Relaxed structures from a DFT study of a neutral Ge atom on Si's site in clean Si(001)-2×1, strained by −3.0% in its plane

They can include metastable forms and reference structures, such as a clean host or a free molecule. Learned potentials proposed many of the starting structures, and made any amorphous part.

A slab (GeH32Si223), relaxed in r2SCAN+rVV10 with the first 64 atoms held:
256
Lattice="14.9135 0 0 0 14.9135 0 0 0 32.5" pbc="T T F"
H 1.111 1.864 6
H 2.618 1.864 6
H 4.839 1.864 6
H 6.346 1.864 6
H 8.568 1.864 6
H 10.074 1.864 6
H 12.296 1.864 6
H 13.803 1.864 6
H 1.111 5.593 6
H 2.618 5.593 6
H 4.839 5.593 6
H 6.346 5.593 6
H 8.568 5.593 6
H 10.074 5.593 6
H 12.296 5.593 6
H 13.803 5.593 6
H 1.111 9.321 6
H 2.618 9.321 6
H 4.839 9.321 6
H 6.346 9.321 6
H 8.568 9.321 6
H 10.074 9.321 6
H 12.296 9.321 6
H 13.803 9.321 6
H 1.111 13.049 6
H 2.618 13.049 6
H 4.839 13.049 6
H 6.346 13.049 6
H 8.568 13.049 6
H 10.074 13.049 6
H 12.296 13.049 6
H 13.803 13.049 6
Si 0 1.864 6.993
Si 3.728 1.864 6.993
Si 7.457 1.864 6.993
Si 11.185 1.864 6.993
Si 0 5.593 6.993
Si 3.728 5.593 6.993
Si 7.457 5.593 6.993
Si 11.185 5.593 6.993
Si 0 9.321 6.993
Si 3.728 9.321 6.993
Si 7.457 9.321 6.993
Si 11.185 9.321 6.993
Si 0 13.049 6.993
Si 3.728 13.049 6.993
Si 7.457 13.049 6.993
Si 11.185 13.049 6.993
Si 0 0 8.38
Si 3.728 0 8.38
Si 7.457 0 8.38
Si 11.185 0 8.38
Si 0 3.728 8.38
Si 3.728 3.728 8.38
Si 7.457 3.728 8.38
Si 11.185 3.728 8.38
Si 0 7.457 8.38
Si 3.728 7.457 8.38
Si 7.457 7.457 8.38
Si 11.185 7.457 8.38
Si 0 11.185 8.38
Si 3.728 11.185 8.38
Si 7.457 11.185 8.38
Si 11.185 11.185 8.38
Si 1.864 0 9.764
Si 5.593 0 9.772
Si 9.321 0 9.764
Si 13.05 0 9.772
Si 1.864 3.728 9.764
Si 5.592 3.729 9.771
Si 9.321 3.728 9.764
Si 13.049 3.729 9.771
Si 1.864 7.457 9.764
Si 5.593 7.457 9.771
Si 9.321 7.457 9.764
Si 13.049 7.457 9.771
Si 1.864 11.185 9.764
Si 5.592 11.185 9.771
Si 9.321 11.185 9.764
Si 13.049 11.185 9.771
Si 1.864 1.864 11.15
Si 9.321 1.864 11.149
Si 1.864 5.593 11.149
Si 9.321 5.593 11.149
Si 1.864 9.321 11.149
Si 9.321 9.321 11.149
Si 1.864 13.049 11.149
Si 9.321 13.049 11.149
Si 5.593 1.864 11.163
Si 13.049 1.864 11.163
Si 5.593 5.593 11.163
Si 13.049 5.593 11.163
Si 5.593 9.321 11.163
Si 13.049 9.321 11.163
Si 5.593 13.049 11.163
Si 13.049 13.049 11.163
Si 0.008 1.864 12.545
Si 3.721 1.865 12.545
Si 7.465 1.864 12.545
Si 11.177 1.865 12.545
Si 0.008 5.592 12.545
Si 3.721 5.593 12.545
Si 7.465 5.592 12.545
Si 11.177 5.593 12.545
Si 0.008 9.321 12.545
Si 3.721 9.321 12.545
Si 7.465 9.321 12.545
Si 11.177 9.321 12.545
Si 0.008 13.048 12.545
Si 3.721 13.05 12.545
Si 7.465 13.049 12.545
Si 11.177 13.05 12.545
Si 0.009 0 13.933
Si 3.711 0.001 13.935
Si 7.466 0 13.934
Si 11.167 0 13.935
Si 0.018 3.728 13.935
Si 3.72 3.729 13.934
Si 7.475 3.728 13.935
Si 11.176 3.729 13.934
Si 0.009 7.456 13.934
Si 3.711 7.457 13.935
Si 7.466 7.456 13.934
Si 11.167 7.457 13.935
Si 0.018 11.184 13.935
Si 3.719 11.185 13.934
Si 7.475 11.184 13.935
Si 11.176 11.185 13.934
Si 1.858 0 15.348
Si 5.589 0 15.298
Si 9.315 0 15.35
Si 13.044 0 15.297
Si 1.87 3.729 15.35
Si 5.598 3.729 15.298
Si 13.054 3.729 15.298
Si 1.858 7.457 15.35
Si 5.588 7.457 15.298
Si 13.044 7.456 15.297
Si 1.87 11.185 15.35
Si 5.598 11.185 15.298
Si 13.054 11.184 15.298
Si 9.327 3.729 15.351
Si 9.315 7.457 15.351
Si 9.327 11.185 15.351
Si 1.864 1.864 16.747
Si 5.594 1.865 16.677
Si 9.321 1.864 16.749
Si 13.049 1.864 16.676
Si 1.864 5.594 16.75
Si 5.593 5.593 16.677
Si 13.049 5.593 16.678
Si 1.864 9.32 16.75
Si 5.593 9.321 16.678
Si 13.049 9.32 16.677
Si 5.594 13.049 16.677
Si 9.321 13.049 16.749
Si 13.049 13.049 16.676
Si 1.864 13.05 16.747
Si 9.321 5.593 16.751
Si 9.321 9.321 16.751
Si 3.764 1.861 18.1
Si 7.421 1.868 18.104
Si 11.222 1.862 18.102
Si 14.877 1.867 18.101
Si 3.766 5.596 18.103
Si 7.42 5.591 18.104
Si 11.221 5.595 18.104
Si 14.877 5.592 18.102
Si 3.765 9.318 18.103
Si 7.42 9.323 18.104
Si 11.222 9.317 18.104
Si 14.877 9.323 18.103
Si 7.421 13.046 18.103
Si 14.877 13.048 18.101
Si 3.764 13.052 18.1
Si 11.222 13.051 18.102
Si 3.809 0 19.494
Si 7.423 0 19.487
Si 11.267 -0.001 19.495
Si 14.879 0.001 19.487
Si 3.761 3.728 19.485
Si 7.377 3.73 19.499
Si 11.219 3.727 19.488
Si 14.833 3.729 19.495
Si 3.812 7.457 19.499
Si 7.423 7.457 19.49
Si 11.265 7.456 19.501
Si 14.879 7.457 19.489
Si 3.761 11.187 19.485
Si 7.377 11.184 19.499
Si 11.22 11.184 19.487
Si 14.832 11.187 19.495
Si 1.887 0.001 20.769
Si 1.842 3.73 20.768
Si 9.3 3.728 20.774
Si 1.887 7.458 20.77
Si 9.341 7.454 20.776
Si 1.841 11.187 20.769
Si 9.301 11.18 20.772
Si 9.344 14.911 20.768
Si 5.625 0.001 20.985
Si 13.083 0 20.987
Si 5.556 3.727 20.984
Si 13.017 3.727 20.985
Si 5.628 7.458 20.992
Si 13.083 7.457 20.99
Si 5.556 11.187 20.984
Si 13.017 11.187 20.985
Si 1.864 1.866 22.137
Si 9.321 1.86 22.138
Si 1.864 5.594 22.139
Si 9.325 5.59 22.147
Si 1.864 9.323 22.138
Si 9.324 9.318 22.146
Si 9.322 13.047 22.137
Si 1.863 13.051 22.139
Si 5.59 1.864 22.411
Si 13.049 1.864 22.412
Si 5.589 5.588 22.413
Si 13.05 5.589 22.412
Si 5.59 9.327 22.413
Si 13.05 9.324 22.411
Si 13.049 13.05 22.412
Si 5.59 13.051 22.411
Si 3.634 1.747 23.7
Si 11.091 1.748 23.699
Si 0.093 1.981 23.699
Si 7.548 1.978 23.698
Si 7.548 5.44 23.692
Si 0.093 5.47 23.701
Si 3.634 5.711 23.701
Si 11.1 5.715 23.709
Si 3.633 9.205 23.701
Si 11.099 9.204 23.707
Si 0.094 9.438 23.699
Si 7.548 9.476 23.692
Si 0.092 12.929 23.701
Si 7.549 12.938 23.694
Si 3.634 13.17 23.701
Si 11.092 13.171 23.7
Si 8.452 0.002 24.442
Si 2.733 3.729 24.448
Si 10.192 3.731 24.446
Si 0.992 7.454 24.446
Si 2.733 11.187 24.447
Si 10.19 11.188 24.444
Si 0.993 14.911 24.445
Ge 8.417 7.458 24.53
Si 3.193 0.002 25.237
Si 10.65 0.003 25.237
Si 0.533 3.725 25.239
Si 7.991 3.714 25.238
Si 3.192 7.458 25.236
Si 0.533 11.183 25.238
Si 7.99 11.204 25.237
Si 10.707 7.46 25.26

A slab (GeH32Si223), relaxed in r2SCAN+rVV10 with the first 64 atoms held:
256
Lattice="14.9135 0 0 0 14.9135 0 0 0 32.5" pbc="T T F"
H 1.111 1.864 6
H 2.618 1.864 6
H 4.839 1.864 6
H 6.346 1.864 6
H 8.568 1.864 6
H 10.074 1.864 6
H 12.296 1.864 6
H 13.803 1.864 6
H 1.111 5.593 6
H 2.618 5.593 6
H 4.839 5.593 6
H 6.346 5.593 6
H 8.568 5.593 6
H 10.074 5.593 6
H 12.296 5.593 6
H 13.803 5.593 6
H 1.111 9.321 6
H 2.618 9.321 6
H 4.839 9.321 6
H 6.346 9.321 6
H 8.568 9.321 6
H 10.074 9.321 6
H 12.296 9.321 6
H 13.803 9.321 6
H 1.111 13.049 6
H 2.618 13.049 6
H 4.839 13.049 6
H 6.346 13.049 6
H 8.568 13.049 6
H 10.074 13.049 6
H 12.296 13.049 6
H 13.803 13.049 6
Si 0 1.864 6.993
Si 3.728 1.864 6.993
Si 7.457 1.864 6.993
Si 11.185 1.864 6.993
Si 0 5.593 6.993
Si 3.728 5.593 6.993
Si 7.457 5.593 6.993
Si 11.185 5.593 6.993
Si 0 9.321 6.993
Si 3.728 9.321 6.993
Si 7.457 9.321 6.993
Si 11.185 9.321 6.993
Si 0 13.049 6.993
Si 3.728 13.049 6.993
Si 7.457 13.049 6.993
Si 11.185 13.049 6.993
Si 0 0 8.38
Si 3.728 0 8.38
Si 7.457 0 8.38
Si 11.185 0 8.38
Si 0 3.728 8.38
Si 3.728 3.728 8.38
Si 7.457 3.728 8.38
Si 11.185 3.728 8.38
Si 0 7.457 8.38
Si 3.728 7.457 8.38
Si 7.457 7.457 8.38
Si 11.185 7.457 8.38
Si 0 11.185 8.38
Si 3.728 11.185 8.38
Si 7.457 11.185 8.38
Si 11.185 11.185 8.38
Si 1.864 0 9.764
Si 5.592 0 9.771
Si 9.321 0 9.764
Si 13.049 0 9.771
Si 1.864 3.728 9.765
Si 5.593 3.728 9.771
Si 9.321 3.728 9.764
Si 13.049 3.728 9.771
Si 1.864 7.457 9.764
Si 5.592 7.457 9.771
Si 9.321 7.457 9.764
Si 13.049 7.457 9.771
Si 1.864 11.185 9.765
Si 5.593 11.185 9.771
Si 9.321 11.185 9.764
Si 13.049 11.185 9.771
Si 1.864 1.864 11.15
Si 9.321 1.864 11.149
Si 1.864 5.593 11.15
Si 9.321 5.593 11.149
Si 1.864 9.321 11.149
Si 9.321 9.321 11.149
Si 9.321 13.049 11.149
Si 5.593 1.864 11.163
Si 13.049 1.864 11.163
Si 5.593 5.593 11.163
Si 13.049 5.593 11.163
Si 5.593 9.321 11.163
Si 13.049 9.321 11.163
Si 1.864 13.05 11.15
Si 5.593 13.049 11.163
Si 13.049 13.049 11.163
Si 0.008 1.863 12.545
Si 3.721 1.864 12.545
Si 7.465 1.864 12.545
Si 11.177 1.865 12.545
Si 0.008 5.592 12.545
Si 3.721 5.593 12.545
Si 7.465 5.592 12.545
Si 11.177 5.593 12.545
Si 0.008 9.32 12.545
Si 3.721 9.321 12.545
Si 7.465 9.32 12.545
Si 11.177 9.321 12.545
Si 0.007 13.05 12.545
Si 3.721 13.05 12.545
Si 7.465 13.049 12.545
Si 11.177 13.05 12.545
Si 0.016 0 13.936
Si 3.721 0.001 13.935
Si 7.475 0 13.935
Si 11.175 0.001 13.934
Si 0.009 3.727 13.934
Si 3.711 3.728 13.934
Si 7.466 3.728 13.934
Si 11.167 3.729 13.935
Si 0.018 7.456 13.935
Si 3.72 7.457 13.934
Si 7.475 7.456 13.935
Si 11.176 7.457 13.934
Si 0.009 11.185 13.934
Si 3.711 11.186 13.934
Si 7.466 11.185 13.934
Si 11.167 11.186 13.935
Si 1.869 0 15.348
Si 5.599 0 15.3
Si 13.052 0 15.3
Si 1.859 3.728 15.349
Si 5.588 3.728 15.297
Si 13.044 3.727 15.297
Si 1.87 7.457 15.349
Si 5.598 7.457 15.298
Si 13.054 7.457 15.298
Si 1.859 11.185 15.349
Si 5.588 11.185 15.297
Si 13.044 11.186 15.297
Si 9.326 0 15.351
Si 9.315 3.728 15.35
Si 9.327 7.457 15.35
Si 9.315 11.185 15.35
Si 1.864 1.863 16.748
Si 5.594 1.865 16.679
Si 13.047 1.865 16.679
Si 1.865 5.592 16.748
Si 5.594 5.592 16.677
Si 9.321 5.592 16.75
Si 13.05 5.592 16.676
Si 1.865 9.321 16.748
Si 5.594 9.322 16.677
Si 9.321 9.321 16.75
Si 13.049 9.322 16.677
Si 5.594 13.048 16.679
Si 9.32 13.049 16.75
Si 13.047 13.048 16.679
Si 1.864 13.05 16.747
Si 9.32 1.864 16.75
Si 3.764 1.865 18.101
Si 7.422 1.865 18.106
Si 11.219 1.867 18.106
Si 14.877 1.862 18.101
Si 3.765 5.59 18.102
Si 7.421 5.594 18.103
Si 11.223 5.588 18.102
Si 14.878 5.594 18.1
Si 3.766 9.324 18.102
Si 7.421 9.32 18.104
Si 11.222 9.324 18.103
Si 14.878 9.32 18.101
Si 3.764 13.048 18.101
Si 7.421 13.05 18.105
Si 11.219 13.045 18.106
Si 14.877 13.053 18.101
Si 3.761 0 19.487
Si 7.373 0 19.496
Si 11.217 -0.001 19.489
Si 14.831 0 19.496
Si 3.809 3.727 19.494
Si 7.426 3.731 19.493
Si 11.262 3.73 19.502
Si 14.88 3.728 19.485
Si 3.765 7.457 19.486
Si 7.376 7.457 19.496
Si 11.222 7.456 19.485
Si 14.835 7.457 19.493
Si 3.809 11.187 19.494
Si 7.426 11.184 19.493
Si 11.263 11.183 19.501
Si 14.88 11.187 19.485
Si 1.84 0.001 20.769
Si 1.887 3.729 20.768
Si 9.344 3.735 20.785
Si 1.844 7.458 20.767
Si 9.302 7.455 20.765
Si 1.887 11.187 20.768
Si 9.344 11.177 20.785
Si 9.295 14.911 20.77
Si 5.557 0 20.987
Si 13.015 -0.001 20.988
Si 5.624 3.727 20.985
Si 13.084 3.726 20.985
Si 5.56 7.457 20.987
Si 13.019 7.456 20.983
Si 5.624 11.188 20.985
Si 13.084 11.187 20.985
Si 1.862 1.866 22.138
Si 9.317 1.861 22.141
Si 1.866 5.594 22.136
Si 1.866 9.322 22.135
Si 9.319 9.305 22.149
Si 9.317 13.049 22.145
Si 1.863 13.051 22.138
Si 9.319 5.606 22.152
Si 5.591 1.864 22.413
Si 13.049 1.863 22.413
Si 5.593 5.59 22.409
Si 13.055 5.591 22.406
Si 5.593 9.324 22.408
Si 13.055 9.321 22.405
Si 13.049 13.049 22.413
Si 5.592 13.051 22.414
Si 0.092 1.745 23.701
Si 7.546 1.743 23.705
Si 3.633 1.982 23.699
Si 11.09 1.979 23.699
Si 3.637 5.473 23.699
Si 11.105 5.48 23.701
Si 0.096 5.71 23.698
Si 7.542 5.712 23.706
Si 0.095 9.201 23.697
Si 7.543 9.207 23.701
Si 3.636 9.44 23.697
Si 11.103 9.431 23.697
Si 3.634 12.93 23.701
Si 11.092 12.932 23.703
Si 0.093 13.167 23.701
Si 7.544 13.175 23.709
Si 2.734 0 24.447
Si 0.994 3.727 24.446
Si 8.445 3.729 24.434
Si 2.737 7.456 24.443
Si 0.994 11.184 24.446
Si 8.445 11.189 24.434
Si 10.189 -0.001 24.452
Si 10.218 7.456 24.467
Si 0.533 -0.001 25.238
Si 7.989 0.004 25.246
Si 3.194 3.728 25.237
Si 10.644 3.73 25.227
Si 0.537 7.456 25.234
Si 3.194 11.183 25.237
Si 10.644 11.179 25.227
Ge 7.957 7.461 25.363

A slab (GeH32Si223), relaxed in r2SCAN+rVV10 with the first 64 atoms held:
256
Lattice="14.9135 0 0 0 14.9135 0 0 0 32.5" pbc="T T F"
H 1.111 1.864 6
H 2.618 1.864 6
H 4.839 1.864 6
H 6.346 1.864 6
H 8.568 1.864 6
H 10.074 1.864 6
H 12.296 1.864 6
H 13.803 1.864 6
H 1.111 5.593 6
H 2.618 5.593 6
H 4.839 5.593 6
H 6.346 5.593 6
H 8.568 5.593 6
H 10.074 5.593 6
H 12.296 5.593 6
H 13.803 5.593 6
H 1.111 9.321 6
H 2.618 9.321 6
H 4.839 9.321 6
H 6.346 9.321 6
H 8.568 9.321 6
H 10.074 9.321 6
H 12.296 9.321 6
H 13.803 9.321 6
H 1.111 13.049 6
H 2.618 13.049 6
H 4.839 13.049 6
H 6.346 13.049 6
H 8.568 13.049 6
H 10.074 13.049 6
H 12.296 13.049 6
H 13.803 13.049 6
Si 0 1.864 6.993
Si 3.728 1.864 6.993
Si 7.457 1.864 6.993
Si 11.185 1.864 6.993
Si 0 5.593 6.993
Si 3.728 5.593 6.993
Si 7.457 5.593 6.993
Si 11.185 5.593 6.993
Si 0 9.321 6.993
Si 3.728 9.321 6.993
Si 7.457 9.321 6.993
Si 11.185 9.321 6.993
Si 0 13.049 6.993
Si 3.728 13.049 6.993
Si 7.457 13.049 6.993
Si 11.185 13.049 6.993
Si 0 0 8.38
Si 3.728 0 8.38
Si 7.457 0 8.38
Si 11.185 0 8.38
Si 0 3.728 8.38
Si 3.728 3.728 8.38
Si 7.457 3.728 8.38
Si 11.185 3.728 8.38
Si 0 7.457 8.38
Si 3.728 7.457 8.38
Si 7.457 7.457 8.38
Si 11.185 7.457 8.38
Si 0 11.185 8.38
Si 3.728 11.185 8.38
Si 7.457 11.185 8.38
Si 11.185 11.185 8.38
Si 1.864 0 9.764
Si 5.593 0 9.771
Si 9.321 0 9.764
Si 13.049 0 9.771
Si 1.864 3.728 9.764
Si 5.592 3.728 9.771
Si 9.321 3.728 9.764
Si 13.049 3.728 9.772
Si 1.864 7.457 9.764
Si 5.593 7.457 9.771
Si 9.321 7.457 9.764
Si 13.049 7.457 9.772
Si 1.864 11.185 9.764
Si 5.592 11.185 9.771
Si 9.321 11.185 9.764
Si 13.049 11.185 9.771
Si 1.864 1.864 11.15
Si 9.321 1.864 11.149
Si 1.864 5.593 11.149
Si 9.321 5.593 11.149
Si 1.864 9.321 11.15
Si 9.321 9.321 11.15
Si 1.865 13.049 11.149
Si 9.321 13.049 11.149
Si 5.593 1.864 11.163
Si 13.049 1.864 11.163
Si 5.593 5.593 11.163
Si 13.049 5.593 11.163
Si 5.593 9.321 11.163
Si 13.049 9.321 11.163
Si 5.593 13.049 11.163
Si 13.049 13.049 11.163
Si 0.008 1.864 12.545
Si 3.721 1.864 12.545
Si 7.465 1.864 12.545
Si 11.177 1.864 12.545
Si 0.008 5.592 12.545
Si 3.721 5.593 12.545
Si 7.465 5.592 12.545
Si 11.177 5.593 12.545
Si 0.008 9.321 12.545
Si 3.721 9.321 12.545
Si 7.465 9.321 12.545
Si 11.177 9.321 12.545
Si 0.008 13.049 12.544
Si 3.721 13.05 12.545
Si 7.465 13.049 12.545
Si 11.177 13.05 12.545
Si 0.009 -0.001 13.933
Si 3.711 0.001 13.935
Si 7.466 0 13.934
Si 11.167 0 13.935
Si 0.018 3.728 13.935
Si 3.72 3.729 13.934
Si 7.475 3.728 13.935
Si 11.176 3.729 13.934
Si 0.009 7.456 13.934
Si 3.711 7.457 13.935
Si 7.466 7.456 13.934
Si 11.167 7.457 13.935
Si 0.018 11.185 13.934
Si 3.72 11.186 13.934
Si 7.475 11.185 13.935
Si 11.175 11.186 13.934
Si 1.859 -0.001 15.349
Si 5.589 0 15.298
Si 13.045 0 15.296
Si 1.87 3.729 15.35
Si 5.598 3.728 15.298
Si 13.054 3.728 15.297
Si 1.858 7.457 15.35
Si 5.588 7.457 15.298
Si 13.044 7.456 15.297
Si 1.87 11.186 15.349
Si 5.598 11.185 15.298
Si 13.054 11.185 15.297
Si 9.315 0 15.351
Si 9.326 3.728 15.351
Si 9.315 7.457 15.351
Si 9.326 11.185 15.351
Si 1.863 1.863 16.748
Si 5.594 1.865 16.678
Si 13.049 1.864 16.676
Si 1.864 5.593 16.75
Si 5.593 5.592 16.678
Si 13.048 5.592 16.678
Si 1.862 9.322 16.747
Si 5.593 9.321 16.677
Si 13.049 9.321 16.675
Si 1.867 13.05 16.75
Si 5.594 13.05 16.678
Si 13.05 13.05 16.676
Si 9.32 1.864 16.751
Si 9.32 5.592 16.751
Si 9.32 9.321 16.75
Si 9.321 13.05 16.75
Si 3.764 1.861 18.101
Si 7.42 1.868 18.106
Si 11.222 1.861 18.102
Si 14.877 1.866 18.101
Si 3.765 5.595 18.103
Si 7.42 5.591 18.104
Si 11.221 5.594 18.105
Si 14.876 5.59 18.102
Si 3.763 9.322 18.1
Si 7.419 9.323 18.104
Si 11.222 9.317 18.101
Si 14.875 9.323 18.101
Si 7.421 13.049 18.105
Si 14.879 13.047 18.101
Si 3.768 13.052 18.104
Si 11.223 13.051 18.102
Si 3.813 0.002 19.498
Si 7.426 0.002 19.491
Si 11.268 0 19.496
Si 14.883 -0.001 19.486
Si 3.76 3.726 19.485
Si 7.376 3.73 19.501
Si 11.217 3.726 19.489
Si 14.83 3.728 19.495
Si 3.805 7.461 19.493
Si 7.421 7.456 19.49
Si 11.264 7.457 19.497
Si 14.875 7.457 19.486
Si 3.764 11.186 19.489
Si 7.376 11.185 19.498
Si 11.221 11.184 19.485
Si 14.834 11.185 19.494
Si 1.89 0.001 20.77
Si 9.348 0.001 20.773
Si 1.84 3.728 20.768
Si 9.299 3.726 20.777
Si 1.882 7.459 20.768
Si 9.342 7.454 20.774
Si 1.842 11.186 20.769
Si 9.302 11.181 20.767
Si 5.629 0.005 20.992
Si 5.555 3.725 20.986
Si 13.014 3.727 20.987
Si 5.619 7.465 20.983
Si 13.08 7.455 20.988
Si 5.56 11.186 20.99
Si 13.018 11.184 20.984
Si 13.087 14.911 20.984
Si 1.868 1.866 22.138
Si 9.327 1.863 22.148
Si 1.849 5.594 22.135
Si 9.327 5.591 22.141
Si 1.864 9.322 22.138
Si 9.322 9.32 22.141
Si 9.325 13.045 22.135
Si 1.866 13.05 22.14
Si 5.599 1.868 22.422
Si 13.055 1.86 22.409
Si 5.55 5.598 22.394
Si 13.043 5.59 22.415
Si 5.594 9.323 22.419
Si 13.05 9.321 22.41
Si 13.053 13.047 22.411
Si 5.594 13.052 22.415
Si 3.637 1.749 23.704
Si 11.106 1.736 23.704
Si 0.097 1.979 23.698
Si 7.557 1.98 23.715
Si 0.084 5.47 23.702
Ge 7.511 5.489 23.738
Si 3.613 5.716 23.699
Si 11.088 5.706 23.704
Si 3.633 9.203 23.702
Si 11.096 9.2 23.702
Si 0.092 9.437 23.698
Si 7.554 9.457 23.705
Si 0.094 12.927 23.702
Si 7.555 12.935 23.696
Si 3.637 13.17 23.703
Si 11.095 13.163 23.697
Si 2.727 3.728 24.447
Si 0.987 7.453 24.446
Si 2.734 11.187 24.447
Si 10.192 11.183 24.445
Si 0.995 14.91 24.447
Si 8.461 14.912 24.443
Si 10.206 3.713 24.456
Si 8.468 7.492 24.474
Si 3.194 0.002 25.239
Si 0.528 3.724 25.238
Si 3.185 7.459 25.24
Si 10.672 7.458 25.246
Si 0.534 11.181 25.237
Si 7.994 11.199 25.243
Si 10.659 14.904 25.239
Si 8.014 3.695 25.281
